Relaxed point defects in NaHo9Si6O26 (P3)

Each is one defect in a periodic cell, named by the atoms that it adds and removes. Nearby atoms may have rearranged, and its site needn't be the most stable one. Unless it was free, the lattice is the bulk crystal's, which may come from another functional.

Ho in place of one O atom (Ho28Na3O77Si18, charge +1), loosely relaxed in r2SCAN:
126
Lattice="9.2856 0 -6.7298 -4.6428 8.0415 -6.7298 4.6428 8.0415 6.7298" pbc="T T T"
Ho 4.476 7.998 -10.225
O 5.241 5.322 -9.868
O 2.133 8.446 -9.822
O 6.944 10.213 -9.522
O 4.325 9.992 -9.003
O 7.703 5.052 -8.698
Si 6.249 5.751 -8.684
O 6.357 7.386 -8.653
Si 5.755 10.545 -8.481
Si 2.027 7.75 -8.353
O 0.79 6.72 -8.29
O 5.697 12.148 -8.234
O 3.516 7.127 -8.12
O 5.385 5.259 -7.368
O 1.71 8.953 -7.286
O 6.189 9.747 -7.087
Na 3.79 9.375 -7.045
Ho 8.944 5.457 -6.696
Na -4.515 8.082 -6.743
Ho 5.459 7.483 -6.562
O 7.47 3.567 -6.402
O 3.012 11.42 -6.426
O 2.895 4.537 -6.27
O -0.816 7.876 -6.327
O 8.449 7.958 -6.246
O 7.557 12.478 -6.175
O 1.289 6.464 -5.284
O 5.923 14.448 -5.332
Ho 5.643 4.474 -5.181
Ho 10.251 12.526 -5.191
Ho 5.812 0.747 -5.1
O 8.301 1.316 -5.11
O 4.593 2.548 -5.104
Si 8.191 2.906 -5.063
Si 2.7 5.662 -5.13
O 4.017 6.596 -5.097
Si 7.352 13.68 -5.097
O 8.642 14.62 -5.115
Si -1.628 7.506 -4.954
Ho 1.118 8.823 -5.034
Ho 10.385 8.794 -5.014
Ho 7.073 10.495 -5.024
O -0.022 10.621 -5.05
O 9.207 10.603 -5.028
Ho -2.215 10.688 -5.027
Si 3.606 10.935 -4.957
O 9.592 3.738 -4.942
O -1.675 5.869 -4.947
Si 7.687 7.149 -4.914
O 3.79 9.327 -4.946
O -2.987 8.338 -4.801
O 5.002 11.767 -4.84
O 6.348 8.215 -4.646
O 7.106 3.336 -3.922
O 2.5 11.343 -3.862
O 2.505 4.852 -3.725
O 8.721 7.823 -3.679
O -0.572 7.873 -3.741
O 7.114 13.017 -3.62
Ho 9.558 5.531 -3.39
Ho 0.172 5.442 -3.344
Ho 4.535 7.936 -3.273
Ho 4.84 13.533 -3.342
O 5.35 5.43 -3.102
O 2.082 8.554 -2.982
O 11.417 8.554 -3.009
O 0.698 13.363 -3.037
O 2.082 2.136 -2.887
O 6.839 10.268 -2.837
O -0.315 1.753 -1.876
O 4.607 2.663 -1.882
O 7.789 5.225 -1.896
O 4.353 9.752 -1.928
Ho 6.676 2.934 -1.801
Si 6.285 5.866 -1.831
Ho 11.524 10.692 -1.767
O 3.124 13.318 -1.85
Si 1.611 13.927 -1.813
Ho 3.546 0.776 -1.653
Ho 3.493 4.512 -1.698
O 6.277 7.472 -1.745
Si 5.744 10.528 -1.651
Ho 2.216 10.726 -1.709
O 9.355 10.666 -1.705
Ho 8.17 12.451 -1.729
Ho -1.072 12.56 -1.692
Si 1.091 2.515 -1.65
O 0.939 4.139 -1.562
O 0.621 6.813 -1.599
O 3.354 6.818 -1.565
O 10.012 6.769 -1.572
O 12.705 6.826 -1.628
Si 1.995 7.693 -1.58
Si 11.345 7.688 -1.615
Ho -0.944 8.787 -1.643
Ho 8.247 8.787 -1.648
O 0.068 10.681 -1.613
O 5.516 12.134 -1.543
O 5.577 5.019 -0.622
O 11.195 8.818 -0.467
O 0.864 13.298 -0.521
O 1.943 1.962 -0.376
O 1.847 8.825 -0.437
O 6.557 9.972 -0.363
Ho 9.145 5.345 -0.029
Ho 4.442 13.407 -0.006
Na 4.817 8.108 0.055
O 2.891 11.524 0.28
O 8.523 7.871 0.41
O 2.986 4.509 0.479
O 1.375 6.466 1.416
Ho 5.629 4.546 1.607
Si 2.779 5.664 1.597
O 7.635 5.831 1.71
O 4.124 6.528 1.672
O 3.786 9.331 1.668
Ho 7.061 10.634 1.69
Si 3.557 10.904 1.652
Si 7.701 7.472 1.765
O 4.933 11.804 1.791
O 6.34 8.287 1.904
O 2.456 11.268 2.788
O 2.54 4.808 2.985
O 8.722 7.796 3.018
Ho 4.572 8.012 3.325
O 6.287 7.5 4.846

Ho in place of one O atom (Ho28Na3O77Si18, charge +3), relaxed in r2SCAN:
126
Lattice="9.2856 0 -6.7298 -4.6428 8.0415 -6.7298 4.6428 8.0415 6.7298" pbc="T T T"
Ho 4.504 8.089 -10.24
O 2.187 8.365 -9.847
O 5.258 5.151 -9.743
O 6.902 10.21 -9.537
O 4.294 10.081 -9.017
O 6.318 7.404 -8.768
O 7.761 5.105 -8.694
Si 6.29 5.769 -8.682
Si 5.737 10.587 -8.485
O 0.915 6.659 -8.262
Si 2.065 7.775 -8.337
O 5.711 12.193 -8.229
O 3.6 7.299 -8.015
O 1.653 9.004 -7.334
O 5.603 5.435 -7.212
Na 3.737 9.469 -7.068
O 6.143 9.772 -7.09
Ho 9.1 5.345 -6.774
Na -4.494 8.081 -6.73
Ho 5.434 7.569 -6.62
O 8.007 7.504 -6.461
O 7.464 3.584 -6.427
O 2.981 11.459 -6.404
O -0.795 7.845 -6.348
O 3.025 4.528 -6.239
O 7.622 12.485 -6.183
O 1.326 6.47 -5.319
O 5.979 14.438 -5.322
Ho 10.248 12.509 -5.189
Ho 5.827 0.716 -5.078
O 8.32 1.337 -5.133
O 4.559 2.482 -5.08
Si 8.151 2.92 -5.078
Ho 5.519 4.386 -5.147
Si 2.738 5.681 -5.136
O 4.062 6.611 -5.095
O 9.207 10.534 -5.105
O -0.065 10.668 -5.113
Si 7.408 13.673 -5.091
Si -1.629 7.51 -4.98
Ho 1.101 8.866 -5.048
O 3.794 9.332 -4.98
Ho 7.061 10.583 -4.995
Ho -2.241 10.704 -5.047
O 3.017 13.852 -4.965
O 8.726 14.58 -5.039
O 0.297 3.762 -4.935
O 9.533 3.79 -4.938
O -1.69 5.871 -4.939
Si 3.584 10.944 -4.947
Si 7.686 7.218 -4.813
O -2.968 8.373 -4.845
O 4.979 11.778 -4.82
O 6.33 8.203 -4.676
O 7.041 3.299 -3.947
O 2.447 11.297 -3.865
O -0.563 7.884 -3.767
O 8.777 7.907 -3.776
O 2.519 4.875 -3.73
O 7.16 12.914 -3.655
Ho 0.2 5.474 -3.396
Ho 9.551 5.484 -3.329
Ho 4.507 7.958 -3.273
Ho 4.893 13.538 -3.321
O 5.327 5.374 -3.075
O 0.696 13.442 -3.053
O 11.46 8.543 -2.969
O 2.076 8.564 -2.982
O 2.066 2.093 -2.908
O 6.872 10.26 -2.814
O -0.319 1.72 -1.87
O 4.569 2.706 -1.896
O 7.774 5.225 -1.885
O 4.352 9.773 -1.94
O 3.155 13.318 -1.874
Ho 6.628 2.999 -1.795
Si 6.266 5.876 -1.834
O 6.291 7.482 -1.805
Ho 11.544 10.68 -1.761
Si 1.64 13.927 -1.811
O 1.658 15.541 -1.831
Si 1.086 2.484 -1.677
Ho 3.471 4.547 -1.694
Ho -0.976 8.766 -1.713
O 0.042 10.651 -1.679
Ho 2.192 10.728 -1.701
Ho 8.17 12.392 -1.721
Ho -1.056 12.558 -1.697
Ho 3.556 0.8 -1.644
O 0.912 4.112 -1.626
O 0.657 6.783 -1.607
O 9.979 6.798 -1.591
O 12.693 6.799 -1.565
O 3.376 6.86 -1.559
Si 2.001 7.705 -1.581
Si 11.349 7.678 -1.58
Ho 8.261 8.777 -1.604
Si 5.754 10.513 -1.638
O 9.368 10.657 -1.625
O 5.574 12.124 -1.509
O 5.558 5.068 -0.594
O 0.902 13.221 -0.549
O 1.946 1.985 -0.391
O 1.788 8.816 -0.424
O 11.184 8.816 -0.446
O 6.562 9.932 -0.353
Ho 9.124 5.377 0.006
Ho 4.444 13.416 -0.019
Na 4.844 8.071 0.065
O 2.904 11.512 0.28
O 2.755 4.573 0.431
O 8.527 7.813 0.432
O 1.273 6.505 1.457
Ho 5.648 4.572 1.622
Si 2.698 5.693 1.598
Si 3.577 10.897 1.643
O 4.053 6.531 1.655
O 3.788 9.316 1.666
Ho 7.033 10.609 1.698
Si 7.714 7.45 1.807
Ho 1.283 8.879 1.777
O 6.342 8.247 1.922
O 2.43 11.202 2.763
O 2.491 4.827 2.987
O 8.747 7.784 3.049
Ho 4.593 7.96 3.351

Ho in place of one O atom (Ho28Na3O77Si18, charge +5), loosely relaxed in r2SCAN:
126
Lattice="9.2856 0 -6.7298 -4.6428 8.0415 -6.7298 4.6428 8.0415 6.7298" pbc="T T T"
Ho 4.857 7.959 -10.235
O 6.823 10.042 -9.869
O 5.433 5.574 -9.822
O 1.64 9.253 -9.367
O 3.36 7.148 -8.754
O 4.431 9.886 -8.774
O 6.351 7.64 -8.576
Si 5.913 10.572 -8.64
O 5.76 12.208 -8.649
Ho 3.554 4.729 -8.485
O 7.779 5.378 -8.492
Si 6.309 6.034 -8.519
Ho -1.22 8.523 -8.478
O 0.785 6.86 -8.439
Si 2.007 7.93 -8.385
Ho 1.135 10.7 -7.353
O 5.43 5.438 -7.302
O 6.727 10.153 -7.297
O 2.052 8.692 -6.956
Ho 9.244 5.46 -6.773
Na 4.671 8.285 -6.78
Ho 4.764 13.157 -6.782
O 7.64 3.462 -6.556
O 8.553 7.723 -6.406
O -0.624 7.945 -6.363
O 7.201 12.764 -6.414
O 2.885 11.55 -6.264
O 3.024 4.605 -6.237
Si 8.771 2.642 -5.75
Ho 5.514 4.677 -5.304
Ho -1.872 10.639 -5.252
O 0.395 10.661 -5.277
O 9.289 10.703 -5.156
Ho 5.764 0.76 -5.102
O -1.563 5.884 -5.109
O 1.346 6.37 -5.145
Si -1.519 7.515 -5.072
Si 7.61 7.472 -5.078
O -2.915 8.284 -5.097
O 6.262 8.315 -5.077
Ho 10.403 8.84 -5.062
Ho 7.103 10.679 -5.101
Ho 10.357 12.633 -5.118
Si 7.331 13.719 -5.091
O 5.892 14.515 -5.064
O 8.641 14.63 -5.072
O 4.803 2.681 -4.971
Si 2.757 5.582 -4.965
O 7.56 5.822 -4.96
O 5.056 11.76 -4.972
Ho 1.307 8.626 -4.891
O 3.671 9.398 -4.882
Si 3.613 10.986 -4.922
Ho 1.17 12.805 -4.947
O 8.126 1.463 -4.811
O 4.103 6.429 -4.694
O 9.324 3.724 -4.634
O -0.583 7.884 -3.768
O 8.583 7.899 -3.825
O 7.306 12.696 -3.817
O 2.481 4.561 -3.728
O 2.85 11.689 -3.643
Ho 0.011 5.293 -3.416
Ho 4.676 13.485 -3.379
Ho 9.387 5.737 -3.337
Ho 4.728 8.163 -3.333
Ho 7.636 2.94 -3.149
O 5.716 4.387 -2.951
O 6.531 9.947 -2.978
O 0.786 13.683 -3.005
O 2.171 8.635 -2.925
O 10.833 8.848 -2.842
O 1.908 1.886 -2.74
O 6.331 7.056 -2.101
O 12.446 6.862 -2.026
O 0.086 10.729 -1.91
O 7.876 4.892 -1.842
Si 6.317 5.476 -1.832
Ho 11.374 10.811 -1.82
Ho -1.062 12.575 -1.769
Si 0.77 2.414 -1.706
O 0.779 4.027 -1.726
Ho 3.231 4.581 -1.679
O 0.878 6.605 -1.731
O 3.514 6.831 -1.661
Ho -0.967 8.842 -1.706
Ho 8.257 8.936 -1.747
O 4.317 9.751 -1.703
Si 5.725 10.539 -1.669
Ho 2.216 10.674 -1.656
O 9.205 10.88 -1.745
O 5.562 12.169 -1.674
O 3.138 13.684 -1.678
Si 2.116 7.65 -1.633
Si 11.18 7.793 -1.644
Si 1.564 14.057 -1.633
O 9.832 6.858 -1.476
O 3.678 2.527 -0.891
O 5.441 4.943 -0.538
O 0.741 13.28 -0.49
O 1.813 8.714 -0.45
O 11.352 8.765 -0.358
O 6.662 10.065 -0.442
Na 13.738 7.898 -0.064
O 0.767 2.179 0.021
Na 4.727 8.091 -0.002
Ho 4.615 13.439 -0.045
O 2.332 4.695 0.321
O 2.808 11.513 0.319
O 8.533 8.332 0.443
O 7.722 5.963 1.427
O 4.125 6.487 1.517
Si 2.784 5.623 1.599
Si 7.7 7.58 1.609
Si 3.569 10.907 1.642
O 5.03 11.66 1.62
Ho 7.16 10.596 1.65
O 1.414 6.496 1.807
O 6.276 8.289 1.789
O 3.509 9.304 1.755
O 3.056 4.464 2.711
O 2.74 11.585 2.894
O 8.614 7.828 2.955
Ho 4.62 7.978 3.252
O 4.057 9.713 4.613
O 6.093 7.633 5.161

Ho in place of one O atom (Ho28Na3O77Si18, charge -1), loosely relaxed in r2SCAN:
126
Lattice="9.2856 0 -6.7298 -4.6428 8.0415 -6.7298 4.6428 8.0415 6.7298" pbc="T T T"
Ho 4.674 8.162 -10.2
O 1.965 8.773 -9.764
O 6.496 9.917 -9.773
O 5.377 4.937 -9.724
O 6.351 7.302 -8.838
Si 6.23 5.688 -8.618
O 3.459 6.92 -8.646
O 0.825 6.657 -8.503
Si 2.044 7.706 -8.545
O 4.276 9.738 -8.455
O 7.752 5.166 -8.381
Si 5.748 10.416 -8.399
O 5.662 12.031 -8.368
O 5.445 5.415 -7.204
O 1.924 8.662 -7.227
O 6.684 9.803 -7.207
Ho 0.074 5.443 -6.758
O 8.681 7.794 -6.818
Ho 4.852 13.422 -6.765
Na 4.036 8.28 -6.649
Ho 6.683 7.3 -6.519
O -0.671 7.887 -6.48
O 2.581 4.833 -6.431
O 7.239 12.807 -6.367
O 7.046 3.242 -6.286
O 2.487 11.083 -6.099
O 9.36 10.8 -5.459
O 9.513 3.746 -5.273
Ho 5.809 0.779 -5.16
Si -1.606 7.55 -5.183
O 4.952 11.661 -5.168
Si 8.111 2.917 -5.116
Si 2.795 5.711 -5.067
O -1.612 5.919 -5.118
O 4.172 6.556 -5.066
O -3.008 8.304 -5.143
Ho 10.142 8.707 -5.144
Ho 1.147 8.902 -5.113
O 8.307 1.331 -5.017
O 4.559 2.525 -5.027
O 0.408 3.856 -5.029
Ho 7.204 10.547 -4.964
O -0.117 10.672 -5.046
Ho 1.048 12.56 -5.001
Si 7.372 13.66 -4.984
O 5.967 14.5 -4.964
Ho 5.563 4.479 -4.926
O 1.385 6.531 -4.942
O 6.349 8.418 -4.872
Si 3.566 10.839 -4.897
O 8.723 14.519 -4.891
O 3.644 9.252 -4.693
Si 7.732 7.476 -3.979
O 2.929 4.575 -3.903
O -0.667 7.953 -3.92
O 7.395 3.531 -3.758
O 8.489 9.059 -3.771
O 7.244 12.574 -3.764
O 2.875 11.593 -3.61
Ho 9.126 5.283 -3.413
Ho -0.074 5.399 -3.403
Ho 4.573 13.374 -3.38
Ho 4.927 7.952 -3.239
O 11.237 8.744 -3.091
O 1.869 1.911 -3.033
O 0.816 13.513 -3.009
O 1.619 8.917 -2.89
O 6.331 9.966 -2.885
O 5.434 5.393 -2.848
O 3.357 6.93 -1.954
Ho -0.827 8.954 -1.973
O 0.802 6.699 -1.882
Ho 3.553 0.765 -1.78
O 4.642 2.636 -1.84
O 0.952 4.109 -1.825
O 10.066 6.641 -1.792
Si 11.282 7.708 -1.835
Si 2.007 7.786 -1.77
O -0.011 10.89 -1.828
O -0.379 1.759 -1.734
Si 1.054 2.488 -1.736
Ho 3.554 4.536 -1.708
O 4.147 9.667 -1.65
Ho 11.383 10.669 -1.74
O 5.36 12.097 -1.663
Ho 8.144 12.568 -1.688
Ho -1.134 12.703 -1.707
Si 1.602 14.034 -1.688
Ho 6.784 2.709 -1.618
Ho 8.033 8.865 -1.582
Si 5.521 10.491 -1.599
Ho 2.161 10.781 -1.599
O 3.12 13.479 -1.639
O 7.753 5.07 -1.478
Si 6.282 5.816 -1.497
O 9.208 10.724 -1.516
O 6.198 7.396 -1.22
O 2.075 2.119 -0.528
O 11.203 8.669 -0.528
O 0.75 13.39 -0.473
O 5.385 4.991 -0.395
O 1.941 8.691 -0.421
O 6.523 10.128 -0.377
Ho 0.205 5.528 -0.09
Na 13.839 8.049 -0.041
Na 4.501 8.063 0.08
O 2.56 4.765 0.322
O 8.675 7.863 0.384
O 2.888 11.532 0.365
Ho 2.362 2.658 1.602
O 7.712 5.783 1.553
Si 7.727 7.424 1.642
Ho 1.114 12.601 1.557
Si 2.714 5.657 1.689
O 1.296 6.45 1.712
O 4.049 6.517 1.732
O 6.344 8.192 1.722
Ho 7.044 10.652 1.677
Si 3.667 10.986 1.691
O 3.937 9.437 1.76
O 2.642 4.571 2.903
O 8.608 7.744 2.988
O 2.816 11.557 2.952
Ho 4.717 8.074 3.293
O 3.408 6.922 4.816
O 6.241 7.603 4.995

Ho in place of one O atom (Ho28Na3O77Si18, charge -3), loosely relaxed in r2SCAN:
126
Lattice="9.2856 0 -6.7298 -4.6428 8.0415 -6.7298 4.6428 8.0415 6.7298" pbc="T T T"
Ho 4.625 7.953 -10.181
O 1.886 8.723 -9.772
O 5.52 5.365 -9.691
O 6.747 10.111 -9.549
O 6.313 7.547 -8.762
O 4.212 9.794 -8.77
Ho 3.71 4.634 -8.46
Si 6.608 5.849 -8.466
O 3.369 6.959 -8.518
Si 1.942 7.724 -8.504
O 0.716 6.69 -8.443
Si 5.662 10.401 -8.359
O 5.637 12.014 -8.277
O 5.49 5.378 -7.224
O 1.831 8.749 -7.24
O 6.081 9.743 -6.938
Ho 9.001 5.511 -6.766
Na 3.954 8.566 -6.802
Ho 4.801 13.402 -6.743
Ho 6.376 7.415 -6.453
O 7.295 3.383 -6.412
O 2.841 4.621 -6.353
O -0.774 7.871 -6.423
O 8.322 8.496 -6.42
O 7.225 12.731 -6.388
O 2.519 11.132 -6.165
O 9.579 3.649 -5.18
Si 2.792 5.718 -5.16
O 1.366 6.515 -5.241
O 9.319 10.826 -5.22
O 8.254 1.242 -5.079
Si 8.158 2.837 -5.143
Ho 5.667 4.495 -5.099
O 4.107 6.644 -5.144
Ho 10.181 8.705 -5.124
Ho 1.168 8.873 -5.074
O 4.935 11.765 -5.107
Ho 10.348 12.651 -5.094
O 4.591 2.542 -5.045
Ho 2.41 2.652 -5.043
O 0.322 3.813 -4.962
O -1.593 5.879 -5.012
Si -1.584 7.509 -5.05
Ho -2.213 10.69 -5.033
Si 7.339 13.584 -5.02
O 5.947 14.464 -4.993
O 8.663 14.492 -4.976
O -2.974 8.291 -4.938
Ho 7.279 10.291 -4.947
O -0.039 10.614 -4.875
Si 3.563 10.913 -4.93
O 3.715 9.324 -4.777
O 6.432 8.014 -4.443
Si 7.897 7.091 -4.074
O 7.314 3.416 -3.852
O -0.555 7.887 -3.85
O 2.627 4.803 -3.804
O 8.548 8.76 -3.663
O 7.278 12.595 -3.733
O 2.846 11.582 -3.635
Ho 0.272 5.444 -3.365
Ho 4.577 13.359 -3.374
Ho 9.225 5.057 -3.32
Ho 4.661 7.998 -3.225
O 11.42 8.582 -3.135
O 5.354 5.38 -3.04
O 0.72 13.321 -3.023
O 1.992 2.052 -2.947
O 1.846 8.752 -2.933
O 6.43 10.063 -2.874
O -1.403 4.801 -2.079
Si 6.487 5.877 -1.901
Ho 11.47 10.694 -1.852
O -0.326 1.844 -1.816
O 4.598 2.621 -1.772
Si 11.303 7.66 -1.788
Ho -0.875 8.868 -1.812
Si 1.51 13.986 -1.771
Ho 3.517 0.738 -1.743
Si 1.119 2.551 -1.652
Ho 6.733 2.749 -1.689
Ho 3.64 4.583 -1.678
O 10.08 6.61 -1.732
O 0.591 6.867 -1.658
O 3.285 6.896 -1.697
O 4.187 9.676 -1.684
O -0.035 10.83 -1.705
Ho 2.128 10.818 -1.658
Ho -1.193 12.644 -1.738
O 3.053 13.492 -1.728
O 1.119 4.182 -1.593
O 6.25 7.468 -1.564
Si 1.944 7.787 -1.602
Ho 8.111 8.936 -1.576
Si 5.563 10.516 -1.602
O 9.293 10.766 -1.646
O 5.323 12.114 -1.61
O 7.815 4.914 -1.528
O 5.564 5.143 -0.627
O 11.121 8.731 -0.575
O 1.801 8.908 -0.451
O 0.756 13.389 -0.471
O 1.987 1.975 -0.403
O 6.519 10.095 -0.355
Ho 4.51 13.453 -0.027
Na 0.032 16.073 -0.032
Na 4.732 8 0.051
O 2.944 11.612 0.252
O 8.619 7.859 0.39
O 3.193 4.467 0.546
O 1.539 6.523 0.94
Ho 5.594 4.558 1.532
Si 2.757 5.689 1.55
O 7.634 5.811 1.596
Ho 10.428 8.767 1.589
O 3.943 9.403 1.6
Si 3.586 10.941 1.601
Si 7.693 7.445 1.676
O 4.105 6.541 1.761
O 6.339 8.264 1.776
O 2.481 11.238 2.729
O 2.359 4.843 2.913
O 8.62 7.771 2.984
Ho 4.584 8.125 3.276
O 6.181 7.56 4.845
O 3.445 6.898 4.969

Ho in place of one O atom (Ho28Na3O77Si18, charge +2, atomic moments summing to 0.7 μB), relaxed in r2SCAN:
126
Lattice="9.2856 0 -6.7298 -4.6428 8.0415 -6.7298 4.6428 8.0415 6.7298" pbc="T T T"
Ho 4.482 8.035 -10.232
O 5.245 5.291 -9.832
O 2.153 8.409 -9.837
O 6.947 10.222 -9.514
O 4.325 10.025 -9.028
O 7.723 5.107 -8.665
Si 6.255 5.776 -8.681
O 6.349 7.409 -8.655
Si 5.753 10.56 -8.479
O 0.838 6.692 -8.279
Si 2.036 7.762 -8.348
O 5.696 12.165 -8.234
O 3.546 7.201 -8.066
O 5.445 5.327 -7.315
O 1.677 8.98 -7.312
Na 3.76 9.424 -7.078
O 6.156 9.761 -7.077
Ho 9.034 5.41 -6.733
Na -4.51 8.065 -6.744
Ho 5.412 7.523 -6.562
O 7.457 3.58 -6.419
O 2.999 11.433 -6.425
O 8.379 7.837 -6.312
O -0.811 7.867 -6.334
O 2.966 4.529 -6.238
O 7.588 12.484 -6.183
O 1.296 6.454 -5.299
O 5.94 14.436 -5.323
Ho 5.58 4.435 -5.173
Ho 10.252 12.517 -5.189
Ho 5.818 0.721 -5.098
O 8.295 1.327 -5.125
O 4.59 2.514 -5.083
Si 8.172 2.915 -5.08
Si 2.709 5.665 -5.117
O 4.021 6.607 -5.075
O -0.038 10.629 -5.067
Si 7.373 13.676 -5.095
O 8.664 14.615 -5.09
O 9.572 3.759 -4.969
Si -1.627 7.508 -4.962
Ho 1.112 8.832 -5.046
Ho 10.427 8.789 -5.022
O 3.811 9.322 -4.981
Ho 7.065 10.549 -5.008
O 9.214 10.567 -5.036
Ho -2.22 10.685 -5.031
Si 3.603 10.932 -4.964
O -1.68 5.871 -4.945
Si 7.677 7.2 -4.893
O -2.979 8.351 -4.806
O 4.991 11.775 -4.838
O 6.354 8.246 -4.666
O 7.098 3.353 -3.934
O 2.485 11.308 -3.872
O 2.496 4.856 -3.715
O 8.726 7.789 -3.7
O -0.565 7.872 -3.749
O 7.139 12.962 -3.638
Ho 0.166 5.437 -3.37
Ho 9.552 5.493 -3.36
Ho 4.535 7.957 -3.266
Ho 4.86 13.532 -3.334
O 5.344 5.409 -3.094
O 2.093 8.553 -2.995
O 11.401 8.558 -3.008
O 0.699 13.373 -3.04
O 2.067 2.121 -2.89
O 6.848 10.251 -2.828
O -0.324 1.734 -1.869
O 4.588 2.684 -1.896
O 7.781 5.228 -1.895
O 4.356 9.766 -1.921
O 3.133 13.304 -1.861
O 1.654 15.537 -1.878
Ho 6.65 2.971 -1.808
Si 6.275 5.873 -1.83
O 6.284 7.478 -1.764
Ho 11.526 10.688 -1.765
Si 1.621 13.923 -1.814
Ho 3.547 0.786 -1.651
Si 1.082 2.494 -1.65
Ho 3.484 4.527 -1.696
Ho -0.939 8.785 -1.671
Ho 2.216 10.727 -1.709
O 9.354 10.68 -1.673
Ho 8.18 12.451 -1.714
Ho -1.063 12.559 -1.694
O 0.916 4.12 -1.567
O 0.655 6.782 -1.618
O 3.378 6.836 -1.565
O 10.003 6.765 -1.582
O 12.7 6.827 -1.629
Si 2.008 7.691 -1.596
Si 11.339 7.685 -1.618
Ho 8.255 8.787 -1.629
Si 5.757 10.524 -1.64
O 0.069 10.677 -1.625
O 5.552 12.132 -1.525
O 5.569 5.034 -0.614
O 11.175 8.815 -0.471
O 0.875 13.288 -0.523
O 1.941 1.959 -0.376
O 1.826 8.815 -0.449
O 6.57 9.957 -0.356
Ho 9.133 5.358 -0.016
Ho 4.437 13.406 -0.013
Na 4.82 8.1 0.061
O 2.878 11.52 0.289
O 8.522 7.845 0.418
O 2.92 4.521 0.467
O 1.34 6.457 1.424
Ho 5.639 4.546 1.612
Si 2.757 5.663 1.602
O 7.637 5.822 1.731
O 4.099 6.528 1.672
O 3.749 9.321 1.67
Ho 7.056 10.621 1.7
Si 3.557 10.901 1.653
Si 7.701 7.462 1.781
O 4.942 11.79 1.774
O 6.338 8.277 1.909
O 2.481 11.294 2.805
O 2.518 4.808 2.99
O 8.728 7.788 3.029
Ho 4.576 7.998 3.332

Ho in place of one O atom (Ho28Na3O77Si18, charge +4, atomic moments summing to 0.5 μB), loosely relaxed in r2SCAN:
126
Lattice="9.2856 0 -6.7298 -4.6428 8.0415 -6.7298 4.6428 8.0415 6.7298" pbc="T T T"
Ho 4.515 8.11 -10.236
O 2.196 8.369 -9.848
O 5.275 5.132 -9.735
O 6.905 10.203 -9.545
O 4.305 10.104 -9.013
O 6.333 7.39 -8.753
O 7.777 5.085 -8.688
Si 6.306 5.752 -8.67
Si 5.755 10.585 -8.478
O 0.927 6.657 -8.262
Si 2.064 7.786 -8.338
O 5.742 12.195 -8.214
O 3.602 7.322 -8.01
O 1.636 9.019 -7.345
O 5.596 5.429 -7.206
Na 3.728 9.493 -7.077
O 6.177 9.76 -7.092
Na -4.487 8.09 -6.728
Ho 5.393 7.556 -6.638
O 7.481 3.614 -6.421
O 7.967 7.306 -6.382
O 2.971 11.474 -6.405
O -0.79 7.852 -6.346
O 3.039 4.518 -6.231
O 7.66 12.505 -6.19
O 1.325 6.474 -5.327
O 5.988 14.435 -5.316
Ho 5.44 4.328 -5.18
O -0.092 10.705 -5.167
Ho 10.247 12.501 -5.189
Ho 5.831 0.7 -5.066
O 8.334 1.36 -5.123
O 4.52 2.434 -5.101
Si 8.13 2.936 -5.06
Si 2.734 5.684 -5.142
O 4.058 6.616 -5.106
Ho 1.089 8.893 -5.056
O 9.193 10.498 -5.109
Ho -2.254 10.706 -5.057
Si 7.425 13.688 -5.095
Si -1.63 7.517 -4.984
O 3.765 9.329 -4.994
Ho 7.049 10.664 -4.976
O 8.739 14.594 -5.024
O 0.293 3.767 -4.924
O 9.498 3.829 -4.888
O -1.693 5.878 -4.937
O -2.965 8.387 -4.851
Si 3.565 10.941 -4.949
O 3.026 13.839 -4.945
Si 7.664 7.385 -4.772
O 4.959 11.775 -4.812
O 6.304 8.267 -4.675
O 6.99 3.299 -3.959
O 2.413 11.278 -3.876
O -0.566 7.901 -3.767
O 2.527 4.882 -3.733
O 8.779 7.869 -3.725
O 7.174 12.879 -3.685
Ho 0.195 5.49 -3.412
Ho 9.626 5.471 -3.266
Ho 4.465 7.959 -3.269
Ho 4.903 13.537 -3.316
O 5.351 5.401 -3.122
O 0.7 13.467 -3.06
O 11.462 8.536 -2.951
O 2.074 8.556 -2.982
O 2.059 2.038 -2.928
O 6.906 10.28 -2.795
O 4.356 9.79 -1.971
O -0.321 1.7 -1.874
O 4.553 2.725 -1.925
O 7.784 5.235 -1.909
Si 6.271 5.886 -1.86
O 3.163 13.303 -1.884
Ho 6.609 3.012 -1.796
O 6.296 7.492 -1.828
Ho 11.556 10.682 -1.756
Si 1.653 13.924 -1.812
O 1.673 15.537 -1.814
Si 1.088 2.457 -1.706
O 0.918 4.086 -1.7
Ho 3.46 4.558 -1.703
Ho -0.981 8.77 -1.724
O 0.046 10.636 -1.704
Ho 2.197 10.733 -1.702
Ho 8.174 12.38 -1.729
Ho -1.03 12.555 -1.699
Ho 3.567 0.803 -1.643
O 0.653 6.783 -1.593
O 9.996 6.801 -1.556
O 12.704 6.794 -1.556
O 3.374 6.864 -1.554
Si 1.997 7.709 -1.576
Si 11.367 7.683 -1.555
Si 5.759 10.516 -1.642
O 9.382 10.657 -1.584
Ho 8.261 8.789 -1.55
O 5.589 12.127 -1.501
O 5.555 5.071 -0.625
O 0.919 13.195 -0.559
O 1.944 2 -0.403
O 1.786 8.818 -0.417
O 11.203 8.823 -0.424
O 6.541 9.913 -0.35
Ho -0.052 5.258 -0.075
Ho 9.111 5.383 0.022
Ho 4.443 13.42 -0.022
Na 4.858 8.061 0.055
O 2.913 11.509 0.279
O 2.573 4.626 0.38
O 8.527 7.787 0.443
O 1.253 6.536 1.527
Ho 5.661 4.589 1.616
Si 2.673 5.703 1.591
O 4.05 6.502 1.62
Si 3.584 10.894 1.641
O 3.801 9.31 1.664
Ho 6.997 10.591 1.695
Si 7.717 7.438 1.824
Ho 1.342 8.908 1.79
O 6.336 8.217 1.916
O 2.411 11.166 2.747
O 2.514 4.809 2.971
O 8.751 7.774 3.061
Ho 4.605 7.938 3.355
